Relaxed structures from a DFT study of these cases:
- bis(ethylcyclopentadienyl)ruthenium adsorbed on a full inhibitor layer of acetylacetone (enol) (bound by Hacac + OH* → C5H7O2* + H2O; 2.8 per nm²) on Cu2O(100) with 5.6 bridging OH per nm² (a model of copper's native oxide)
- the reaction Ru(EtCp)2 → C14H17Ru* + H* (by C-H scission, and then H2O leaves to the gas; Ru(EtCp)2 = bis(ethylcyclopentadienyl)ruthenium) at a full inhibitor layer of acetylacetone (enol) (bound by Hacac + OH* → C5H7O2* + H2O; 2.8 per nm²) on Cu2O(100) with 5.6 bridging OH per nm² (a model of copper's native oxide)
- the reaction [C5H7O2]* + Ru(EtCp)2 → EtCp* + [C5H7O2]Ru(EtCp)* (Ru(EtCp)2 = bis(ethylcyclopentadienyl)ruthenium) at a full inhibitor layer of acetylacetone (enol) (bound by Hacac + OH* → C5H7O2* + H2O; 2.8 per nm²) on Cu2O(100) with 5.6 bridging OH per nm² (a model of copper's native oxide)
- bis(ethylcyclopentadienyl)ruthenium adsorbed on a full inhibitor layer of acetylacetone (enol) (bound by Hacac + OH* → C5H7O2* + H2O; 2.8 per nm²), less one molecule per cell, on Cu2O(100) with 5.6 bridging OH per nm² (a model of copper's native oxide)
- the reaction Ru(EtCp)2 → C14H17Ru* + H* (by C-H scission, and then H2O leaves to the gas; Ru(EtCp)2 = bis(ethylcyclopentadienyl)ruthenium) at a full inhibitor layer of acetylacetone (enol) (bound by Hacac + OH* → C5H7O2* + H2O; 2.8 per nm²), less one molecule per cell, on Cu2O(100) with 5.6 bridging OH per nm² (a model of copper's native oxide)

They can include metastable forms and reference structures, such as a clean host or a free molecule. Learned potentials proposed many of the starting structures, and made any amorphous part.

A slab (C34Cu64H58O44Ru), relaxed in r2SCAN+rVV10 with the first 56 atoms held:
201
Lattice="11.9648 0 0 0 11.9648 0 0 0 32.5" pbc="T T F"
H 2.984 0.804 6.008
H 8.967 0.816 6.012
H 5.975 3.802 6.002
H 11.955 3.81 6.005
H 2.991 6.791 6.003
H 8.97 6.787 6
H 5.982 9.79 6.003
H 11.963 9.783 6.015
O 5.976 2.989 6.521
O 11.957 2.994 6.521
O 2.989 5.976 6.522
O 8.971 5.975 6.521
O 5.98 8.975 6.521
O 11.962 8.967 6.53
O 2.984 11.954 6.526
O 8.966 11.963 6.525
Cu 1.565 0.014 7.71
Cu 4.402 0.014 7.711
Cu 7.549 0.019 7.711
Cu 10.384 0.017 7.71
Cu 1.411 3.013 7.706
Cu 4.558 3.011 7.706
Cu 7.394 3.013 7.707
Cu 10.54 3.014 7.707
Cu 1.57 6.001 7.707
Cu 4.406 5.999 7.708
Cu 7.552 5.999 7.706
Cu 10.388 6.001 7.708
Cu 1.416 8.988 7.714
Cu 4.563 8.997 7.707
Cu 7.397 8.995 7.708
Cu 10.542 8.988 7.713
O 5.975 0.001 8.656
O 2.984 2.989 8.651
O 8.967 2.991 8.653
O 5.98 5.982 8.652
O 11.962 5.983 8.652
O 2.992 8.972 8.655
O 8.968 8.971 8.656
O 11.957 11.963 8.655
Cu 2.983 1.487 9.713
Cu 5.978 1.505 9.71
Cu 8.969 1.488 9.714
Cu 11.959 1.503 9.708
Cu 2.985 4.491 9.708
Cu 5.98 4.481 9.716
Cu 8.97 4.493 9.71
Cu 11.96 4.482 9.714
Cu 2.989 7.469 9.715
Cu 5.978 7.486 9.708
Cu 8.969 7.469 9.718
Cu 11.961 7.485 9.71
Cu 2.986 10.476 9.71
Cu 5.977 10.463 9.717
Cu 8.969 10.476 9.71
Cu 11.958 10.46 9.715
O 6.053 2.991 10.791
O 11.895 2.99 10.787
O 2.931 5.978 10.788
O 9.048 5.978 10.792
O 0.054 8.969 10.791
O 5.942 8.97 10.789
O 3.049 11.963 10.789
O 8.899 11.963 10.79
Cu 1.428 2.971 11.836
Cu 4.529 2.952 11.815
Cu 7.529 5.935 11.824
Cu 4.43 5.964 11.839
Cu 10.506 8.939 11.832
Cu 1.524 11.921 11.814
Cu 10.387 11.942 11.85
Cu 4.529 0.001 11.892
Cu 7.526 2.986 11.902
Cu 1.503 5.983 11.944
Cu 10.53 5.972 11.894
Cu 1.545 8.978 11.879
Cu 4.51 8.99 11.937
Cu 7.429 8.96 11.856
Cu 7.478 0.015 11.954
Cu 10.477 2.987 11.956
O 2.98 2.944 12.805
O 5.98 5.927 12.813
O 8.971 8.939 12.844
O 11.942 11.907 12.81
O 5.988 0.014 13.014
O 8.988 2.974 13.019
O 0.023 5.961 13.019
O 3.014 9.003 12.985
Cu 0.112 1.514 13.744
Cu 3.048 4.525 13.733
Cu 3.036 1.422 13.826
Cu 5.999 4.409 13.842
Cu 9.07 7.399 13.833
Cu 6.069 7.496 13.754
Cu 0.062 10.383 13.824
Cu 9.003 10.502 13.802
Cu 5.97 1.628 13.91
Cu 9.041 4.585 13.913
Cu 0.054 7.584 13.896
Cu 3.012 10.61 13.891
Cu 2.996 7.451 14.013
Cu 6.014 10.418 14.033
Cu 8.943 1.432 14.062
Cu 0.019 4.408 14.056
O 3.079 5.863 15.045
O 3.066 0.074 15.077
O 0.166 2.816 15.091
O 5.993 3.062 15.092
O 9.132 6.035 15.065
O 6.135 8.826 15.068
O 0.116 9.027 15.064
O 9.026 11.825 15.126
H 3.964 0.043 15.464
H 6.879 3.034 15.507
H 10.03 6.011 15.45
H 1.013 9.014 15.452
O 2.716 8.547 15.922
O 5.61 11.472 15.934
O 8.558 2.53 15.95
O 11.674 5.459 15.985
H 11.727 0.481 16.163
H 2.556 3.598 16.169
C 3.095 5.641 16.33
H 5.785 6.535 16.343
H 7.498 6.911 16.288
H 1.441 0.89 16.442
C 0.136 2.563 16.37
H 4.273 3.872 16.397
C 6.217 8.613 16.352
H 8.775 9.55 16.382
H 10.476 9.968 16.4
C 9.156 11.639 16.411
C 0.415 1.147 16.738
C 3.278 4.213 16.716
C 6.547 7.214 16.744
C 9.499 10.246 16.817
C 8.747 2.051 17.095
C 11.636 4.906 17.112
C 2.787 8.017 17.057
C 5.697 10.949 17.072
C 9.033 0.683 17.35
C 11.869 3.526 17.336
C 2.987 6.632 17.29
C 6.028 9.593 17.31
H 0.271 0.958 17.801
H 3.151 4.059 17.787
H 6.602 7.096 17.825
H 9.508 10.124 17.899
H 8.896 3.989 17.968
H 2.947 9.916 18.017
H 4.441 0.344 18.12
H 10.406 6.345 18.085
H 6.164 0.674 18.271
C 8.619 2.981 18.272
C 11.322 5.787 18.295
H 3.043 6.301 18.319
C 2.59 8.915 18.255
H 6.114 9.276 18.341
C 5.419 11.839 18.256
H 9.188 0.395 18.382
H 11.831 3.176 18.359
H 5.203 5.386 18.429
H 0.162 6.521 18.398
H 1.518 8.985 18.467
H 7.572 3.011 18.59
H 4.883 2.74 18.78
H 9.217 2.663 19.127
H 3.092 8.535 19.146
H 11.213 5.237 19.229
H 5.439 11.307 19.207
C 5.479 4.829 19.31
C 5.302 3.425 19.502
H 1.55 4.181 19.715
H 2.893 1.618 19.783
H 1.145 1.809 19.787
H 1.857 0.327 20.419
C 1.986 1.409 20.355
C 6.084 5.357 20.488
H 2.228 6.659 20.516
C 1.995 4.436 20.665
H 6.347 6.39 20.661
C 5.801 3.073 20.798
H 6.753 1.185 20.928
H 5.009 1.12 21.003
Ru 4.145 4.484 21.006
C 2.364 5.751 21.084
C 5.875 1.687 21.356
C 6.283 4.279 21.403
C 2.061 2.041 21.738
C 2.324 3.515 21.715
H 2.842 1.556 22.332
H 1.119 1.859 22.271
H 6.717 4.362 22.388
C 2.927 5.657 22.392
C 2.9 4.282 22.779
C 5.955 1.627 22.876
H 3.305 6.477 22.982
H 5.949 0.594 23.225
H 6.869 2.094 23.244
H 5.109 2.151 23.327
H 3.251 3.883 23.72

A slab (C34Cu64H58O44Ru), relaxed in r2SCAN+rVV10 with the first 56 atoms held:
201
Lattice="11.9648 0 0 0 11.9648 0 0 0 32.5" pbc="T T F"
H 2.984 0.804 6.008
H 8.967 0.816 6.012
H 5.975 3.802 6.002
H 11.955 3.81 6.005
H 2.991 6.791 6.003
H 8.97 6.787 6
H 5.982 9.79 6.003
H 11.963 9.783 6.015
O 5.976 2.989 6.521
O 11.957 2.994 6.521
O 2.989 5.976 6.522
O 8.971 5.975 6.521
O 5.98 8.975 6.521
O 11.962 8.967 6.53
O 2.984 11.954 6.526
O 8.966 11.963 6.525
Cu 1.565 0.014 7.71
Cu 4.402 0.014 7.711
Cu 7.549 0.019 7.711
Cu 10.384 0.017 7.71
Cu 1.411 3.013 7.706
Cu 4.558 3.011 7.706
Cu 7.394 3.013 7.707
Cu 10.54 3.014 7.707
Cu 1.57 6.001 7.707
Cu 4.406 5.999 7.708
Cu 7.552 5.999 7.706
Cu 10.388 6.001 7.708
Cu 1.416 8.988 7.714
Cu 4.563 8.997 7.707
Cu 7.397 8.995 7.708
Cu 10.542 8.988 7.713
O 5.975 0.001 8.656
O 2.984 2.989 8.651
O 8.967 2.991 8.653
O 5.98 5.982 8.652
O 11.962 5.983 8.652
O 2.992 8.972 8.655
O 8.968 8.971 8.656
O 11.957 11.963 8.655
Cu 2.983 1.487 9.713
Cu 5.978 1.505 9.71
Cu 8.969 1.488 9.714
Cu 11.959 1.503 9.708
Cu 2.985 4.491 9.708
Cu 5.98 4.481 9.716
Cu 8.97 4.493 9.71
Cu 11.96 4.482 9.714
Cu 2.989 7.469 9.715
Cu 5.978 7.486 9.708
Cu 8.969 7.469 9.718
Cu 11.961 7.485 9.71
Cu 2.986 10.476 9.71
Cu 5.977 10.463 9.717
Cu 8.969 10.476 9.71
Cu 11.958 10.46 9.715
O 6.059 2.991 10.791
O 11.881 2.99 10.788
O 2.94 5.978 10.789
O 9.029 5.977 10.793
O 0.062 8.97 10.788
O 5.928 8.97 10.787
O 3.037 11.963 10.789
O 8.91 11.962 10.789
Cu 1.413 2.978 11.841
Cu 4.532 2.952 11.812
Cu 7.514 5.939 11.834
Cu 10.511 8.926 11.821
Cu 7.417 8.954 11.849
Cu 1.518 11.939 11.824
Cu 4.523 0.007 11.882
Cu 7.481 0.016 11.941
Cu 7.527 2.979 11.91
Cu 1.506 5.977 11.939
Cu 4.433 5.973 11.852
Cu 10.512 5.964 11.89
Cu 1.549 8.976 11.875
Cu 4.503 8.995 11.94
Cu 10.392 11.956 11.861
Cu 10.468 2.991 11.964
O 2.976 2.949 12.792
O 5.975 5.939 12.841
O 8.969 8.909 12.816
O 11.942 11.945 12.831
O 5.987 0.024 12.995
O 8.984 2.968 13.036
O 0.015 5.95 13
O 3.009 9.001 12.99
Cu 3.108 4.52 13.727
Cu 3.016 1.43 13.815
Cu 0.09 1.534 13.796
Cu 8.991 7.38 13.826
Cu 6.061 7.518 13.773
Cu 0.051 10.4 13.812
Cu 9.018 10.481 13.757
Cu 5.989 1.627 13.911
Cu 6.023 4.409 13.854
Cu 8.963 4.586 13.918
Cu 0.039 7.572 13.877
Cu 2.996 10.614 13.885
Cu 3.045 7.434 13.998
Cu 6.009 10.43 14.018
Cu 8.961 1.419 14.07
Cu 11.958 4.411 14.052
O 3.173 5.854 15.043
O 0.124 9.023 15.031
O 3.048 0.082 15.066
O 0.135 2.848 15.128
O 6.028 3.055 15.101
O 9.012 6.034 15.079
O 6.116 8.86 15.085
O 9.048 11.786 15.095
H 3.95 0.06 15.444
H 1.033 9.011 15.391
H 6.911 3.019 15.518
H 9.911 6.013 15.464
O 11.563 5.507 15.939
O 2.711 8.525 15.885
O 5.618 11.533 15.894
O 8.6 2.473 15.992
H 2.597 3.585 16.166
C 3.115 5.634 16.327
H 8.735 9.478 16.272
H 10.443 9.863 16.348
H 11.743 0.563 16.377
H 1.479 0.973 16.449
C 0.169 2.649 16.416
H 4.303 3.869 16.441
H 5.674 6.607 16.351
H 7.395 6.938 16.413
C 6.153 8.671 16.374
C 9.154 11.559 16.377
C 3.299 4.21 16.728
C 9.46 10.147 16.747
C 0.491 1.255 16.835
C 6.422 7.269 16.8
C 2.648 7.99 17.019
C 5.691 11.036 17.044
C 8.774 1.954 17.121
C 11.602 4.999 17.087
C 9.037 0.575 17.341
C 2.905 6.62 17.275
C 5.981 9.675 17.311
C 11.917 3.644 17.354
H 3.136 4.068 17.795
H 9.437 9.992 17.825
H 0.459 1.137 17.918
H 6.389 7.164 17.884
H 1.435 9.527 17.852
H 8.725 3.882 18.039
H 5.959 0.922 18.06
H 10.229 6.246 18.123
H 4.341 0.243 18.188
H 5.497 5.05 18.24
C 11.262 5.905 18.243
H 11.897 6.792 18.194
C 2.256 8.882 18.171
C 5.407 11.956 18.203
C 8.662 2.837 18.336
H 2.887 6.289 18.304
H 6.047 9.375 18.349
H 9.169 0.258 18.367
H -0.001 3.339 18.39
H 3.102 9.533 18.409
H 7.692 2.675 18.816
H 9.433 2.607 19.074
H 4.443 2.729 19.11
H 1.968 8.329 19.064
C 5.727 4.561 19.172
H 11.367 5.422 19.215
H 5.653 11.519 19.17
C 5.166 3.333 19.636
H 1.955 5.499 20.126
H 7.258 5.907 20.099
C 6.658 5.011 20.155
H 3.664 7.574 20.406
H 2.249 2.627 20.469
H 0.725 3.502 20.618
C 5.743 3.012 20.906
C 2.626 5.662 20.957
Ru 4.676 4.921 21.051
C 3.523 6.766 21.107
C 1.434 2.869 21.155
C 6.669 4.06 21.222
H 6.142 0.972 21.321
H 0.917 1.945 21.421
H 4.459 1.428 21.473
C 5.478 1.765 21.69
H 7.274 4.122 22.113
C 2.757 4.809 22.101
C 4.21 6.606 22.348
C 1.966 3.574 22.397
H 4.954 7.275 22.753
H 2.589 2.888 22.979
H 1.123 3.842 23.047
C 3.738 5.404 22.958
C 5.669 1.919 23.193
H 6.706 2.157 23.439
H 5.043 2.726 23.577
H 5.409 0.998 23.716
H 4.058 5.011 23.911

A slab (C34Cu64H58O44Ru), relaxed in r2SCAN+rVV10 with the first 56 atoms held:
201
Lattice="11.9648 0 0 0 11.9648 0 0 0 32.5" pbc="T T F"
H 2.984 0.804 6.008
H 8.967 0.816 6.012
H 5.975 3.802 6.002
H 11.955 3.81 6.005
H 2.991 6.791 6.003
H 8.97 6.787 6
H 5.982 9.79 6.003
H 11.963 9.783 6.015
O 5.976 2.989 6.521
O 11.957 2.994 6.521
O 2.989 5.976 6.522
O 8.971 5.975 6.521
O 5.98 8.975 6.521
O 11.962 8.967 6.53
O 2.984 11.954 6.526
O 8.966 11.963 6.525
Cu 1.565 0.014 7.71
Cu 4.402 0.014 7.711
Cu 7.549 0.019 7.711
Cu 10.384 0.017 7.71
Cu 1.411 3.013 7.706
Cu 4.558 3.011 7.706
Cu 7.394 3.013 7.707
Cu 10.54 3.014 7.707
Cu 1.57 6.001 7.707
Cu 4.406 5.999 7.708
Cu 7.552 5.999 7.706
Cu 10.388 6.001 7.708
Cu 1.416 8.988 7.714
Cu 4.563 8.997 7.707
Cu 7.397 8.995 7.708
Cu 10.542 8.988 7.713
O 5.975 0.001 8.656
O 2.984 2.989 8.651
O 8.967 2.991 8.653
O 5.98 5.982 8.652
O 11.962 5.983 8.652
O 2.992 8.972 8.655
O 8.968 8.971 8.656
O 11.957 11.963 8.655
Cu 2.983 1.487 9.713
Cu 5.978 1.505 9.71
Cu 8.969 1.488 9.714
Cu 11.959 1.503 9.708
Cu 2.985 4.491 9.708
Cu 5.98 4.481 9.716
Cu 8.97 4.493 9.71
Cu 11.96 4.482 9.714
Cu 2.989 7.469 9.715
Cu 5.978 7.486 9.708
Cu 8.969 7.469 9.718
Cu 11.961 7.485 9.71
Cu 2.986 10.476 9.71
Cu 5.977 10.463 9.717
Cu 8.969 10.476 9.71
Cu 11.958 10.46 9.715
O 6.036 2.991 10.79
O 11.911 2.99 10.787
O 2.928 5.977 10.788
O 9.044 5.978 10.791
O 0.045 8.969 10.791
O 5.929 8.97 10.79
O 3.058 11.963 10.79
O 8.892 11.962 10.789
Cu 1.437 2.976 11.85
Cu 4.518 2.953 11.823
Cu 7.524 5.946 11.822
Cu 4.421 5.975 11.847
Cu 10.496 8.935 11.83
Cu 1.531 11.92 11.81
Cu 10.383 11.946 11.849
Cu 7.518 2.978 11.886
Cu 10.484 2.984 11.943
Cu 1.501 5.985 11.944
Cu 10.526 5.965 11.89
Cu 1.536 8.973 11.877
Cu 4.498 8.989 11.94
Cu 7.411 8.955 11.862
Cu 4.531 11.947 11.902
Cu 7.476 11.963 11.96
O 2.982 2.952 12.832
O 5.977 5.954 12.813
O 8.958 8.936 12.839
O 11.945 11.911 12.799
O 8.985 2.961 12.992
O 0.018 5.956 13.015
O 3 8.998 12.987
O 5.989 11.932 13.027
Cu 0.141 1.517 13.733
Cu 3.027 1.419 13.839
Cu 5.981 4.418 13.811
Cu 3.046 4.532 13.762
Cu 9.04 7.392 13.822
Cu 6.035 7.501 13.791
Cu 0.037 10.384 13.811
Cu 9.044 10.493 13.799
Cu 5.947 1.596 13.89
Cu 9.013 4.574 13.883
Cu 0.026 7.581 13.889
Cu 2.99 10.602 13.9
Cu 8.946 1.409 14.024
Cu 0.043 4.396 14.041
Cu 3.001 7.45 14.019
Cu 5.973 10.387 14.068
O 5.974 3.052 15.042
O 9.105 6.018 15.044
O 3.029 0.065 15.086
O 0.197 2.813 15.089
O 3.084 5.875 15.068
O 6.074 8.81 15.125
O 0.081 9.027 15.052
O 9.071 11.82 15.116
H 6.865 3.026 15.446
H 10.013 6 15.409
H 0.978 9.014 15.44
H 3.915 0.028 15.496
O 8.516 2.516 15.889
O 11.647 5.448 15.949
O 2.665 8.561 15.913
O 5.577 11.462 15.979
H 11.679 0.481 16.137
H 4.311 3.897 16.326
H 7.488 6.911 16.295
C 0.092 2.56 16.364
H 2.576 3.631 16.358
C 3.137 5.676 16.356
H 5.781 6.527 16.446
C 6.204 8.608 16.408
H 8.778 9.56 16.409
H 10.478 9.977 16.426
C 9.158 11.648 16.405
H 1.379 0.876 16.493
C 0.344 1.14 16.744
C 3.374 4.262 16.765
C 6.56 7.213 16.797
C 9.501 10.262 16.836
C 8.638 2.044 17.046
C 11.512 4.895 17.068
C 2.751 8.047 17.055
C 5.725 10.96 17.118
C 8.98 0.698 17.329
C 11.759 3.52 17.316
C 3.006 6.675 17.305
C 6.046 9.598 17.36
H 0.15 0.953 17.798
H 3.399 4.156 17.848
H 8.597 3.988 17.925
H 10.08 6.211 17.921
H 6.67 7.102 17.875
H 9.502 10.157 17.92
H 5.109 0.839 18
H 2.971 9.925 18.038
C 8.34 2.965 18.201
C 11.039 5.767 18.203
C 2.517 8.954 18.239
H 11.656 3.171 18.335
H 3.086 6.363 18.339
H 11.746 6.591 18.326
H 1.438 9.114 18.341
C 5.564 11.866 18.315
H 9.096 0.424 18.37
H 7.263 2.932 18.399
H 6.185 9.3 18.392
H 6.55 0.115 18.739
H 1.984 2.31 18.791
H 5.413 4.682 18.916
H 8.859 2.675 19.115
H 10.933 5.233 19.147
H 4.962 11.399 19.098
H 1.619 4.597 19.194
H 2.896 8.537 19.173
H 2.664 0.818 19.433
H 3.627 2.303 19.418
C 2.626 1.899 19.572
H 4.991 7.254 19.577
C 5.412 5.083 19.919
C 1.755 4.75 20.254
C 5.197 6.451 20.268
H 5.562 2.349 20.394
H 1.406 6.95 20.477
C 1.637 6 20.934
C 2.112 2.259 20.96
H 7.13 2.807 21.014
H 1.108 1.835 21.094
C 5.672 4.342 21.117
C 6.053 2.897 21.203
C 2.038 3.731 21.219
Ru 3.659 5.223 21.225
H 2.738 1.792 21.726
C 5.317 6.566 21.684
C 5.607 5.269 22.206
C 1.853 5.765 22.325
H 5.219 7.473 22.26
H 5.929 1.179 22.52
C 5.727 2.251 22.544
C 2.102 4.37 22.497
H 4.676 2.401 22.797
H 1.819 6.506 23.107
H 5.768 5.033 23.246
H 6.327 2.681 23.347
H 2.284 3.871 23.438

A slab (C20Cu64H40O44), relaxed in r2SCAN+rVV10 with the first 56 atoms held:
168
Lattice="11.9648 0 0 0 11.9648 0 0 0 27.5" pbc="T T F"
H 2.984 0.804 6.008
H 8.967 0.816 6.012
H 5.975 3.802 6.002
H 11.955 3.81 6.005
H 2.991 6.791 6.003
H 8.97 6.787 6
H 5.982 9.79 6.003
H 11.963 9.783 6.015
O 5.976 2.989 6.521
O 11.957 2.994 6.521
O 2.989 5.976 6.522
O 8.971 5.975 6.521
O 5.98 8.975 6.521
O 11.962 8.967 6.53
O 2.984 11.954 6.526
O 8.966 11.963 6.525
Cu 1.565 0.014 7.71
Cu 4.402 0.014 7.711
Cu 7.549 0.019 7.711
Cu 10.384 0.017 7.71
Cu 1.411 3.013 7.706
Cu 4.558 3.011 7.706
Cu 7.394 3.013 7.707
Cu 10.54 3.014 7.707
Cu 1.57 6.001 7.706
Cu 4.406 5.999 7.708
Cu 7.552 5.999 7.706
Cu 10.388 6.001 7.708
Cu 1.416 8.988 7.714
Cu 4.563 8.997 7.706
Cu 7.397 8.995 7.708
Cu 10.542 8.988 7.713
O 5.975 0.001 8.656
O 2.984 2.989 8.651
O 8.967 2.991 8.653
O 5.98 5.982 8.652
O 11.962 5.983 8.652
O 2.992 8.972 8.655
O 8.968 8.971 8.656
O 11.957 11.963 8.655
Cu 2.983 1.487 9.713
Cu 5.978 1.505 9.71
Cu 8.969 1.488 9.714
Cu 11.959 1.503 9.708
Cu 2.985 4.491 9.708
Cu 5.98 4.481 9.716
Cu 8.97 4.493 9.71
Cu 11.96 4.482 9.714
Cu 2.989 7.469 9.715
Cu 5.978 7.486 9.708
Cu 8.969 7.469 9.718
Cu 11.961 7.485 9.71
Cu 2.986 10.476 9.71
Cu 5.977 10.463 9.717
Cu 8.969 10.476 9.71
Cu 11.958 10.46 9.715
O 6.037 2.991 10.789
O 11.904 2.989 10.786
O 2.94 5.976 10.789
O 9.024 5.978 10.791
O 0.058 8.97 10.792
O 5.926 8.97 10.79
O 3.03 11.962 10.789
O 8.928 11.962 10.79
Cu 4.517 2.953 11.819
Cu 7.509 5.947 11.829
Cu 10.507 8.937 11.829
Cu 1.519 11.929 11.833
Cu 7.492 0.002 11.934
Cu 1.422 2.982 11.857
Cu 7.521 2.981 11.885
Cu 10.478 2.994 11.943
Cu 1.509 5.981 11.939
Cu 4.424 5.973 11.86
Cu 10.51 5.974 11.882
Cu 1.541 8.958 11.89
Cu 4.497 8.972 11.945
Cu 7.411 8.967 11.861
Cu 4.521 11.955 11.873
Cu 10.406 11.954 11.869
O 2.975 2.953 12.822
O 5.972 5.953 12.838
O 8.964 8.942 12.831
O 11.952 11.932 12.849
O 8.985 2.971 12.997
O 0.013 5.971 12.99
O 3.006 8.945 13.004
O 5.991 11.953 12.975
Cu 3.023 1.416 13.816
Cu 0.066 1.533 13.799
Cu 6.017 4.409 13.824
Cu 3.096 4.512 13.777
Cu 9.001 7.402 13.825
Cu 6.048 7.514 13.795
Cu 0.053 10.389 13.836
Cu 9.056 10.495 13.797
Cu 5.989 1.6 13.873
Cu 8.981 4.588 13.886
Cu 0.024 7.581 13.888
Cu 3.006 10.566 13.884
Cu 8.992 1.417 14.029
Cu 11.959 4.423 14.028
Cu 3.025 7.4 14.049
Cu 5.993 10.406 14.015
O 3.06 0.048 15.045
O 6.042 3.035 15.048
O 0.098 2.865 15.114
O 3.15 5.825 15.11
O 9.026 6.032 15.051
O 6.091 8.85 15.104
O 0.091 9.018 15.062
O 9.102 11.821 15.114
H 3.958 0.031 15.433
H 6.938 3.007 15.439
H 9.921 6.013 15.445
H 0.989 8.989 15.449
O 8.594 2.522 15.899
O 11.594 5.542 15.903
O 2.639 8.477 15.944
O 5.642 11.534 15.884
H 2.794 3.528 16.308
H 11.767 0.606 16.39
H 1.506 1.008 16.419
C 0.203 2.69 16.401
H 4.492 3.932 16.43
C 3.191 5.614 16.395
H 5.722 6.609 16.402
H 7.439 6.957 16.403
C 6.185 8.678 16.393
H 8.796 9.561 16.394
H 10.5 9.962 16.421
C 9.197 11.645 16.402
C 0.529 1.299 16.825
C 3.497 4.211 16.798
C 6.478 7.28 16.822
C 9.524 10.254 16.828
C 5.763 11.058 17.04
C 8.731 2.05 17.054
C 11.726 5.065 17.057
C 2.704 7.966 17.089
C 9.04 0.695 17.332
C 0.059 3.706 17.331
C 2.995 6.603 17.344
C 6.052 9.698 17.319
H 5.913 1.02 17.933
H 0.525 1.188 17.909
H 3.44 4.072 17.876
H 6.485 7.176 17.906
H 9.52 10.145 17.912
H 8.991 3.947 17.979
H 11.919 6.982 17.963
H 1.527 9.439 18.081
C 5.532 0.033 18.196
C 8.508 2.996 18.207
C 11.508 6.005 18.216
H 7.434 3.192 18.294
C 2.449 8.88 18.261
H 3.262 9.611 18.306
H 4.452 0.131 18.352
H 9.154 0.413 18.37
H 0.177 3.424 18.369
H 10.43 6.134 18.36
H 3.051 6.291 18.378
H 6.163 9.418 18.358
H 11.939 5.64 19.147
H 5.984 11.65 19.124
H 8.871 2.605 19.158
H 2.386 8.353 19.212
